Relaxed surfaces of SnGe2O6 (P-31m)

Miller indices refer to the conventional cell with roughly a = 5.0 Å, c = 4.2 Å. A slab's termination, or an adsorbate's site, needn't be the most stable one. Unless it was free, the lattice is the bulk crystal's, which may come from another functional.

A (10-11) slab (8 Ge, 24 O and 4 Sn atoms), relaxed in r2SCAN:
36
Lattice="4.873 0 0 2.4365 6.1147 0 0 0 25.7548" pbc="T T F"
O 6.362 5.867 7.134
O 3.298 2.379 7.403
Ge 2.656 0.771 7.875
O 4.066 5.069 7.919
O 0.954 1.311 8.276
Sn 4.811 3.192 8.38
Ge 2.493 5.686 8.615
O 1.714 4.001 9.083
O 3.383 0.466 9.515
O 3.997 3.018 10.236
O 3.186 5.528 10.423
Ge 2.422 3.856 10.833
O 1.557 2.177 11.065
Sn 2.431 0.292 11.333
O 5.731 4.521 11.599
Ge 4.87 2.864 11.878
O 4.156 1.144 12.176
O 3.285 3.669 12.513
O 1.588 0.112 13.242
O 5.59 2.637 13.578
Ge 4.876 0.917 13.877
O 6.452 5.375 14.156
Sn 2.442 3.489 14.421
O 3.316 1.603 14.69
Ge 4.887 6.04 14.922
O 4.123 4.368 15.332
O 0.876 0.763 15.519
O 1.49 3.314 16.239
O 5.595 5.894 16.672
Ge 4.817 4.21 17.14
Sn 4.935 0.588 17.374
O 3.919 2.47 17.479
O 3.243 4.827 17.836
Ge 2.217 3.01 17.88
O 1.575 1.402 18.352
O 5.821 4.028 18.621

A (10-12) slab (12 Ge, 36 O and 6 Sn atoms), relaxed in r2SCAN:
54
Lattice="4.873 0 0 0 9.5299 0 0 0 25.8925" pbc="T T F"
O 2.055 0.968 6.932
O 2.757 4.149 7.225
Ge 2.191 2.528 7.743
O 3.922 8.595 7.716
O 1.508 7.544 8.125
Sn 2.426 5.781 8.308
O 0.638 2.921 8.387
Ge 2.496 9.418 8.386
O 3.16 1.611 9.02
O 4.236 6.215 9.017
Ge 4.836 8.066 9.174
O 0.902 0.144 9.4
O 1.545 4.971 9.896
Sn 0.01 2.035 10.029
O 3.268 8.575 10.106
O 3.961 3.946 10.42
Ge 4.852 5.57 10.726
O 0.721 7.293 10.783
O 1.704 2.617 11.129
Ge 2.431 4.328 11.427
O 3.276 6.013 11.602
O 4.019 1.29 11.757
Sn 2.427 7.907 11.848
O 1.562 0.213 12.265
O 0.839 4.872 12.261
Ge 2.435 1.835 12.636
O 4.157 8.405 12.942
O 3.153 3.551 12.951
Ge 0.002 0.591 13.257
O 0.874 2.213 13.628
O 1.598 7.084 13.632
Sn 0.01 4.049 14.045
O 3.291 1.136 14.135
O 4.033 5.943 14.29
Ge 0.005 7.628 14.465
O 0.733 9.339 14.764
O 1.716 4.663 15.109
Ge 2.458 6.385 15.167
O 3.348 8.01 15.473
O 4.041 3.381 15.787
Sn 2.427 0.391 15.863
O 0.891 6.985 15.997
O 1.535 2.282 16.492
Ge 2.474 3.89 16.719
O 4.15 0.815 16.873
O 3.074 5.741 16.875
Ge 4.813 2.537 17.507
O 1.798 9.035 17.505
Sn 0.01 6.175 17.585
O 0.928 4.412 17.768
Ge 0.246 9.428 18.15
O 3.388 3.361 18.176
O 4.553 7.807 18.667
O 0.381 1.458 18.96
